Relaxed crystal structures

Er2Si4CN6 (P21/c), relaxed in r2SCAN:
{"group": "P2_1/c", "cell": {"a": 5.888, "b": 9.888, "c": 11.812, "beta": 119.62}, "sites": [["Er", "4e", 0.1542, 0.0877, 0.4168], ["Er", "4e", 0.172, 0.0685, 0.9063], ["Si", "4e", 0.1793, 0.226, 0.6586], ["Si", "4e", 0.2962, 0.7036, 0.8232], ["Si", "4e", 0.3351, 0.713, 0.5793], ["Si", "4e", 0.4968, 0.5214, 0.2508], ["C", "4e", 0.4748, 0.7093, 0.2477], ["N", "4e", 0.0064, 0.2109, 0.0007], ["N", "4e", 0.0227, 0.2395, 0.247], ["N", "4e", 0.2031, 0.0523, 0.6356], ["N", "4e", 0.2525, 0.534, 0.7752], ["N", "4e", 0.4408, 0.5448, 0.6001], ["N", "4e", 0.4593, 0.7103, 0.9905]]}

CuIn2AsTe2 (I-4m2), relaxed in r2SCAN:
{"group": "I-4m2", "cell": {"a": 4.378, "c": 18.604}, "sites": [["Cu", "2a", 0, 0, 0], ["In", "4e", 0, 0, 0.3308], ["As", "2c", 0, 0.5, 0.25], ["Te", "4f", 0, 0.5, 0.5737]]}

Bi2Sn2Te5 (P-3m1), relaxed in r2SCAN:
{"group": "P-3m1", "cell": {"a": 4.454, "c": 18.166}, "sites": [["Bi", "2c", 0, 0, 0.3179], ["Sn", "2d", "1/3", "2/3", 0.1031], ["Te", "1a", 0, 0, 0], ["Te", "2d", "1/3", "2/3", 0.4103], ["Te", "2d", "1/3", "2/3", 0.7955]]}

Bi2Sn2Te5 (P-3m1), relaxed in HSEsol:
{"group": "P-3m1", "cell": {"a": 4.391, "c": 17.553}, "sites": [["Bi", "2c", 0, 0, 0.3245], ["Sn", "2d", "1/3", "2/3", 0.1055], ["Te", "1a", 0, 0, 0], ["Te", "2d", "1/3", "2/3", 0.4195], ["Te", "2d", "1/3", "2/3", 0.7908]]}

K2PdTe2 (Immm), relaxed in r2SCAN:
{"group": "Immm", "cell": {"a": 4.017, "b": 7.934, "c": 10.293}, "sites": [["K", "4i", 0, 0, 0.2984], ["Pd", "2b", 0, 0.5, 0.5], ["Te", "4g", 0, 0.221, 0]]}
